Relaxed crystal structures

AgAlTeS (I212121), relaxed in r2SCAN:
{"group": "I2_12_12_1", "cell": {"a": 6.285, "b": 5.893, "c": 11.074}, "sites": [["Ag", "4c", 0, 0.25, 0.1535], ["Al", "4c", 0, 0.25, 0.6385], ["Te", "4b", 0.25, 0.513, 0], ["S", "4a", 0.3055, 0, 0.25]]}

AuAlSeS (I212121), relaxed in r2SCAN:
{"group": "I2_12_12_1", "cell": {"a": 5.865, "b": 5.579, "c": 10.976}, "sites": [["Au", "4c", 0, 0.25, 0.1759], ["Al", "4c", 0, 0.25, 0.6193], ["Se", "4b", 0.25, 0.5119, 0], ["S", "4a", 0.3073, 0, 0.25]]}
